Relaxed structures: Im-3m Li(111) on Pmmn TaNi3(001)

2 cells of Li(111) on 2 of TaNi3(001), with [10-1] along [010]; the film is strained by +2.6% and −1.3% in the plane and −0.1% along its normal. The learned potential PET-MAD placed the film on the substrate, for up to three pairs of terminations. DFT then relaxed up to 6 Å on each side of the interface, with the rest of the substrate held and the rest of the film rigid, and the same atoms of each slab alone.

The interface (Li24Ni36Ta12), relaxed in r2SCAN+rVV10:
72
Lattice="0 5.0429 0 -8.397 0 0 0 0 38.4" pbc="T T F"
Ni -6.298 1.278 7.359
Ni -2.1 1.278 7.359
Ni -6.297 3.763 7.359
Ni -2.098 3.763 7.359
Ni -4.198 2.52 8.008
Ni 0.001 2.52 8.008
Ta -8.395 0 8.162
Ta -4.196 0 8.162
Ta -6.297 2.522 9.489
Ta -2.099 2.522 9.489
Ni -6.296 0.001 9.672
Ni -2.098 0.001 9.672
Ni -8.396 1.249 10.353
Ni -4.197 1.249 10.353
Ni -8.396 3.792 10.352
Ni -4.197 3.792 10.352
Ni -6.297 1.267 11.784
Ni -2.098 1.267 11.784
Ni -6.298 3.776 11.783
Ni -2.099 3.776 11.783
Ni -4.199 2.521 12.496
Ni 0 2.521 12.496
Ta -4.199 0 12.633
Ta 0 0 12.633
Ta -6.298 2.521 13.986
Ta -2.099 2.521 13.986
Ni -6.298 0 14.123
Ni -2.099 0 14.123
Ni -4.199 1.256 14.838
Ni 0 1.255 14.838
Ni -4.199 3.787 14.838
Ni 0 3.788 14.838
Ni -6.303 1.268 16.27
Ni -2.098 1.267 16.266
Ni -6.303 3.775 16.27
Ni -2.098 3.776 16.266
Ni -8.395 2.521 16.945
Ni -4.209 2.521 16.946
Ta -4.194 0 17.144
Ta -0.009 0 17.154
Ni -6.315 0 18.535
Ta -6.306 2.522 18.495
Ta -2.111 2.521 18.451
Ni -2.088 5.042 18.609
Ni -4.205 1.273 19.296
Ni -0.003 1.265 19.337
Ni -4.204 3.77 19.295
Ni -0.002 3.777 19.338
Li -5.879 5.039 20.806
Li -2.712 0.004 20.958
Li -1.553 2.524 21.08
Li -7.031 2.517 21.233
Li -0.004 0 21.613
Li -4.21 2.527 21.592
Li -4.8 0.016 23.291
Li -0.509 2.529 23.454
Li -1.98 0.01 23.991
Li -6.126 2.54 24.068
Li -7.504 0.016 24.836
Li -3.287 2.535 24.855
Li -4.633 0.018 26.133
Li -0.435 2.54 26.133
Li -1.809 0.02 27.005
Li -6.007 2.541 27.005
Li -7.389 0.023 28.132
Li -3.19 2.544 28.132
Li -4.578 0.022 29.163
Li -0.379 2.543 29.163
Li -1.743 0.029 29.822
Li -5.942 2.551 29.822
Li -7.306 0.03 31.14
Li -3.107 2.552 31.14

The strained slab of Im-3m Li(111) alone (Li24), relaxed in r2SCAN+rVV10:
24
Lattice="0 5.0429 0 -8.397 0 0 0 0 25.6" pbc="T T F"
Li -4.828 0.019 7.272
Li -0.629 2.54 7.272
Li -1.998 0.019 8.551
Li -6.196 2.54 8.551
Li -7.566 0.019 9.215
Li -3.368 2.54 9.215
Li -4.749 0.019 10.298
Li -0.55 2.54 10.298
Li -1.917 0.018 11.37
Li -6.115 2.54 11.37
Li -7.485 0.021 12.257
Li -3.286 2.542 12.257
Li -4.661 0.024 13.321
Li -0.462 2.545 13.321
Li -1.836 0.026 14.194
Li -6.034 2.547 14.194
Li -7.416 0.029 15.321
Li -3.217 2.55 15.321
Li -4.605 0.028 16.352
Li -0.406 2.549 16.352
Li -1.77 0.035 17.011
Li -5.969 2.557 17.011
Li -7.333 0.036 18.328
Li -3.135 2.558 18.328
